Relaxed surfaces of LaIrPO (P4/nmm)

Miller indices refer to the conventional cell with roughly a = 4.0 Å, c = 8.6 Å. A slab's termination, or an adsorbate's site, needn't be the most stable one. Unless it was free, the lattice is the bulk crystal's, which may come from another functional.

A (001) slab (2 Ir, 2 La, 2 O and 2 P atoms), relaxed in RPBE with the first 2 atoms held:
8
Lattice="4.0453 0 0 0 4.0453 0 0 0 22.5755" pbc="T T F"
P 1.011 1.011 10.392
La 3.034 3.034 12.234
P 3.034 3.034 7.881
Ir 3.034 1.011 9.161
Ir 1.011 3.034 9.161
O 3.034 1.011 13.604
O 1.011 3.034 13.604
La 1.011 1.011 14.749

A (001) slab (2 Ir, 2 La, 2 O and 2 P atoms), relaxed in RPBE with the first 4 atoms held:
8
Lattice="4.0453 0 0 0 4.0453 0 0 0 22.5755" pbc="T T F"
P 3.034 3.034 6.631
Ir 3.034 1.011 7.911
Ir 1.011 3.034 7.911
P 1.011 1.011 9.142
La 3.034 3.034 10.802
O 3.034 1.011 12.218
O 1.011 3.034 12.218
La 1.011 1.011 13.322

A (001) slab (2 Ir, 2 La, 2 O and 2 P atoms), relaxed in RPBE with the first 4 atoms held:
8
Lattice="4.0453 0 0 0 4.0453 0 0 0 22.5755" pbc="T T F"
La 1.011 1.011 6.577
O 3.034 1.011 7.722
O 1.011 3.034 7.722
La 3.034 3.034 9.092
P 1.011 1.011 10.766
Ir 3.034 1.011 12.023
Ir 1.011 3.034 12.023
P 3.034 3.034 13.298

A (001) slab with O added as an adsorbate (4 Ir, 4 La, 5 O and 4 P atoms), relaxed in RPBE with the first 8 atoms held:
17
Lattice="4.0453 4.0453 0 -4.0453 4.0453 0 0 0 22.5755" pbc="T T F"
P -1.011 3.034 6.631
P 3.034 3.034 6.631
Ir -1.011 1.011 7.911
Ir -3.034 3.034 7.911
Ir 1.011 3.034 7.911
Ir -1.011 5.057 7.911
P 1.011 1.011 9.142
P 1.011 5.057 9.142
La -1.108 3.037 11.009
La -0.915 7.082 11.009
O 1.011 3.037 12.031
O -1.011 1.014 12.353
O -3.034 3.037 12.358
O -1.011 5.059 12.353
La 1.011 1.22 13.535
La 1.011 4.853 13.534
O 1.011 3.036 14.84

A (001) slab with O added as an adsorbate (4 Ir, 4 La, 5 O and 4 P atoms), relaxed in RPBE with the first 8 atoms held:
17
Lattice="4.0453 4.0453 0 -4.0453 4.0453 0 0 0 22.5755" pbc="T T F"
P -1.011 3.034 6.631
P 3.034 3.034 6.631
Ir -1.011 1.011 7.911
Ir -3.034 3.034 7.911
Ir 1.011 3.034 7.911
Ir -1.011 5.057 7.911
P 1.011 1.011 9.142
P 1.011 5.057 9.142
La -0.97 3.075 10.961
La 2.989 2.989 11.056
O -1.045 1.047 12.163
O -2.998 3 12.163
O 0.982 3.07 12.369
O -0.976 5.027 12.369
La 1.058 5.103 13.448
La 0.865 0.865 13.606
O 3.649 3.649 14.708

A (001) slab with CO added as an adsorbate (1 C, 4 Ir, 4 La, 5 O and 4 P atoms), relaxed in RPBE with the first 8 atoms held:
18
Lattice="4.0453 4.0453 0 -4.0453 4.0453 0 0 0 22.5755" pbc="T T F"
P -1.011 3.034 6.631
P 3.034 3.034 6.631
Ir -1.011 1.011 7.911
Ir -3.034 3.034 7.911
Ir 1.011 3.034 7.911
Ir -1.011 5.057 7.911
P 1.011 1.011 9.142
P 1.011 5.057 9.142
La -0.98 3.039 10.913
La 3.002 3.028 10.93
O -1.018 1.023 12.236
O -1.003 5.044 12.239
O 1.019 7.071 12.177
O 1.004 3.043 12.32
La 1.011 5.116 13.442
La -3.055 4.993 13.461
C -0.464 7.287 14.912
O -1.182 6.295 15.065

A (001) slab with CO added as an adsorbate (1 C, 4 Ir, 4 La, 5 O and 4 P atoms), relaxed in RPBE with the first 8 atoms held:
18
Lattice="4.0453 4.0453 0 -4.0453 4.0453 0 0 0 22.5755" pbc="T T F"
P -1.011 3.034 6.631
P 3.034 3.034 6.631
Ir -1.011 1.011 7.911
Ir -3.034 3.034 7.911
Ir 1.011 3.034 7.911
Ir -1.011 5.057 7.911
P 1.011 1.011 9.142
P 1.011 5.057 9.142
La 3.014 3.014 10.924
La -0.994 3.052 10.907
O 3.021 5.067 12.205
O 1.021 7.066 12.205
O 1.001 3.045 12.278
O -1.001 5.046 12.278
La 1.042 5.088 13.434
La 0.971 0.971 13.458
C 3.411 3.411 14.91
O 2.551 2.551 15.085

A (001) slab (4 Ir, 4 La, 4 O and 4 P atoms), relaxed in r2SCAN with the first 8 atoms held:
16
Lattice="3.999 0 0 0 3.999 0 0 0 31.1966" pbc="T T F"
P 2.999 2.999 12.146
Ir 2.999 1 13.419
Ir 1 2.999 13.419
P 1 1 14.692
La 2.999 2.999 16.505
O 2.999 1 17.761
O 1 2.999 17.761
La 1 1 19.017
La 2.999 2.999 8.012
O 2.999 1 9.108
O 1 2.999 9.108
La 1 1 10.531
P 2.999 2.999 20.846
Ir 2.999 1 22.085
Ir 1 2.999 22.085
P 1 1 23.34

A (102) slab (8 Ir, 8 La, 8 O and 8 P atoms), relaxed in r2SCAN:
32
Lattice="3.999 0 0 0 11.8067 0 0 0 25.9358" pbc="T T F"
O 1 4.128 7.794
Ir 1 10.029 8.295
P 2.999 10.998 8.264
La 1 1.828 8.468
P 1 7.742 8.523
La 2.999 5 8.563
O 2.999 2.737 9.247
Ir 2.999 8.439 9.438
O 1 1.279 10.71
Ir 1 7.057 10.827
P 1 4.802 11.365
La 1 10.766 11.36
La 2.999 2.164 11.613
P 2.999 7.992 11.67
Ir 2.999 5.701 12.244
O 2.999 11.675 12.213
Ir 1 4.368 13.692
O 1 10.2 13.723
P 1 2.076 14.265
La 1 7.905 14.323
P 2.999 5.267 14.571
La 2.999 11.109 14.576
Ir 2.999 3.012 15.109
O 2.999 8.789 15.225
Ir 1 1.629 16.498
O 1 7.331 16.689
P 2.999 2.326 17.413
La 1 5.068 17.373
La 2.999 8.24 17.468
Ir 2.999 0.04 17.641
P 1 10.877 17.671
O 2.999 5.941 18.142

A (101) slab (6 Ir, 6 La, 6 O and 6 P atoms), relaxed in r2SCAN:
24
Lattice="3.999 0 0 0 9.5615 0 0 0 25.7858" pbc="T T F"
P 1 7.424 7.834
O 1 3.119 8.281
Ir 2.999 7.811 8.694
La 2.999 4.094 8.818
La 1 0.967 9.435
O 2.999 2.078 10.028
Ir 1 6.818 10.356
P 2.999 7.887 10.919
P 1 4.762 11.414
O 1 1.015 11.852
Ir 2.999 5.819 12.037
La 2.999 2.121 12.464
La 1 8.639 13.322
Ir 1 4.941 13.749
O 2.999 0.184 13.934
P 2.999 5.998 14.372
P 1 2.873 14.867
Ir 2.999 3.942 15.43
O 1 8.682 15.758
La 2.999 0.232 16.351
La 1 6.666 16.968
Ir 1 2.95 17.092
O 2.999 7.641 17.505
P 2.999 3.336 17.951

A (103) slab (10 Ir, 10 La, 10 O and 10 P atoms), relaxed in r2SCAN with the first 12 atoms held:
40
Lattice="3.999 0 0 0 14.8107 0 0 0 27.3651" pbc="T T F"
P 2.999 3.41 12.369
Ir 2.999 1.044 12.51
O 1 8.449 12.51
La 1 6.093 12.665
La 2.999 9.186 13.528
O 2.999 6.83 13.683
Ir 1 14.235 13.683
P 1 11.869 13.824
P 2.999 0.171 14.714
O 1 5.21 14.855
Ir 2.999 12.615 14.855
La 1 2.854 15.01
O 1 0.518 7.877
La 1 13.093 8.06
La 2.999 1.27 8.865
O 2.999 13.627 8.975
P 1 3.766 9.255
Ir 1 6.048 9.448
P 2.999 7.013 9.535
O 1 11.79 9.976
Ir 2.999 4.294 10.28
La 1 9.362 10.382
La 2.999 12.533 11.187
O 2.999 10.176 11.314
Ir 1 2.642 11.374
P 1 0.305 11.467
La 2.999 5.917 15.905
O 2.999 3.527 16.04
Ir 1 11.034 15.999
P 1 8.677 16.104
P 2.999 11.727 17.048
Ir 2.999 9.399 17.093
O 1 1.869 17.225
La 1 14.357 17.456
La 2.999 2.624 18.166
Ir 1 7.75 18.18
O 2.999 0.247 18.382
P 1 5.166 18.717
Ir 2.999 6.053 19.094
P 2.999 8.33 19.211
